Relaxed crystal structures

RbFeS2 (C2/c), relaxed in r2SCAN:
{"group": "C2/c", "cell": {"a": 7.256, "b": 11.802, "c": 5.465, "beta": 112.08}, "sites": [["Rb", "4e", 0, 0.1443, 0.25], ["Fe", "4e", 0, 0.5025, 0.25], ["S", "8f", 0.1879, 0.3953, 0.0983]]}

Ba3FeS5 (I4/mcm), relaxed in r2SCAN:
{"group": "I4/mcm", "cell": {"a": 8.424, "c": 13.691}, "sites": [["Ba", "4a", 0, 0, 0.25], ["Ba", "8h", 0.1606, 0.6606, 0], ["Fe", "4b", 0, 0.5, 0.25], ["S", "4c", 0, 0, 0], ["S", "16l", 0.1453, 0.6453, 0.6514]]}

K3Li4Fe2S6 (C2/m), relaxed in r2SCAN:
{"group": "C2/m", "cell": {"a": 5.704, "b": 16.73, "c": 7.146, "beta": 113.45}, "sites": [["Fe", "4g", 0, 0.0826, 0], ["Li", "4g", 0, 0.2536, 0], ["Li", "4g", 0, 0.4172, 0], ["K", "2c", 0, 0, 0.5], ["K", "4h", 0, 0.332, 0.5], ["S", "4i", 0.3364, 0, 0.2019], ["S", "8j", 0.8662, 0.1611, 0.2004]]}

KLiFeS2 (Cm), relaxed in r2SCAN:
{"group": "Cm", "cell": {"a": 11.049, "b": 11.041, "c": 7.193, "beta": 112.59}, "sites": [["Fe", "4b", 0.122, 0.119, 0], ["Fe", "4b", 0.8845, 0.1197, 0.0029], ["Li", "4b", 0.3841, 0.1201, 0.0091], ["Li", "4b", 0.6256, 0.1208, 0.0133], ["K", "2a", 0.3855, 0, 0.4992], ["K", "2a", 0.8686, 0, 0.4935], ["K", "4b", 0.1285, 0.2572, 0.5032], ["S", "2a", 0.0618, 0, 0.2333], ["S", "2a", 0.5564, 0, 0.2203], ["S", "4b", 0.3003, 0.2491, 0.1912], ["S", "2a", 0.1947, 0, 0.7988], ["S", "2a", 0.7106, 0, 0.8057], ["S", "4b", 0.952, 0.2426, 0.7986]]}

K3Zn2Fe2S6 (C2/m), relaxed in r2SCAN:
{"group": "C2/m", "cell": {"a": 5.769, "b": 16.15, "c": 7.255, "beta": 114.46}, "sites": [["Fe", "4g", 0, 0.0803, 0], ["Zn", "4g", 0, 0.2665, 0], ["K", "2c", 0, 0, 0.5], ["K", "4h", 0, 0.3372, 0.5], ["S", "4i", 0.3241, 0, 0.2149], ["S", "8j", 0.8801, 0.1705, 0.2011]]}

Rb3Mn2Fe2S6 (C2/m), relaxed in r2SCAN:
{"group": "C2/m", "cell": {"a": 6.018, "b": 16.244, "c": 7.483, "beta": 114.67}, "sites": [["Fe", "4g", 0, 0.0822, 0], ["Mn", "4g", 0, 0.2653, 0], ["Rb", "2c", 0, 0, 0.5], ["Rb", "4h", 0, 0.3392, 0.5], ["S", "4i", 0.3092, 0, 0.2035], ["S", "8j", 0.8825, 0.1701, 0.1932]]}

Rb2LiFe2S4 (C2/m), relaxed in r2SCAN:
{"group": "C2/m", "cell": {"a": 14.456, "b": 11.035, "c": 5.728, "beta": 111.63}, "sites": [["Fe", "4g", 0, 0.1236, 0], ["Fe", "4h", 0, 0.3666, 0.5], ["Li", "4g", 0, 0.3814, 0], ["Rb", "4i", 0.2395, 0, 0.5267], ["Rb", "4e", 0.25, 0.25, 0], ["S", "4i", 0.1086, 0, 0.9122], ["S", "4i", 0.597, 0, 0.8111], ["S", "8j", 0.0904, 0.251, 0.3326]]}

K3Fe2Ge2S8 (P-1), relaxed in r2SCAN:
{"group": "P-1", "cell": {"a": 6.337, "b": 6.332, "c": 11.926, "alpha": 64, "beta": 62.69, "gamma": 79.15}, "sites": [["Fe", "2i", -0.0076, -0.0022, 0.1156], ["Ge", "2i", -0.0133, 0.0012, 0.3724], ["K", "1e", 0.5, 0.5, 0], ["K", "2i", 0.4826, 0.5165, 0.3487], ["S", "2i", 0.3129, 0.0229, 0.9229], ["S", "2i", -0.0274, 0.296, 0.1896], ["S", "2i", -0.0226, 0.6999, 0.3295], ["S", "2i", 0.2981, -0.0007, 0.4213]]}

Rb2LiFe2S4 (C2/m), relaxed in r2SCAN:
{"group": "C2/m", "cell": {"a": 11.595, "b": 11.003, "c": 7.351, "beta": 113.54}, "sites": [["Fe", "8j", 0.2554, 0.1221, -0.0099], ["Li", "4g", 0, 0.1391, 0], ["Rb", "2c", 0, 0, 0.5], ["Rb", "2d", 0, 0.5, 0.5], ["Rb", "4f", 0.25, 0.25, 0.5], ["S", "4i", 0.1788, 0, 0.1807], ["S", "4i", 0.3122, 0, 0.7913], ["S", "8j", 0.0936, 0.2492, 0.8068]]}

Rb2NaFe2S4 (C2/m), relaxed in r2SCAN:
{"group": "C2/m", "cell": {"a": 12.8, "b": 10.917, "c": 7.509, "beta": 115.92}, "sites": [["Fe", "8j", 0.2526, 0.1211, -0.0076], ["Na", "4g", 0, 0.1657, 0], ["Rb", "2c", 0, 0, 0.5], ["Rb", "2d", 0, 0.5, 0.5], ["Rb", "4f", 0.25, 0.25, 0.5], ["S", "4i", 0.1843, 0, 0.1776], ["S", "4i", 0.3081, 0, 0.8017], ["S", "8j", 0.1083, 0.2517, 0.7909]]}
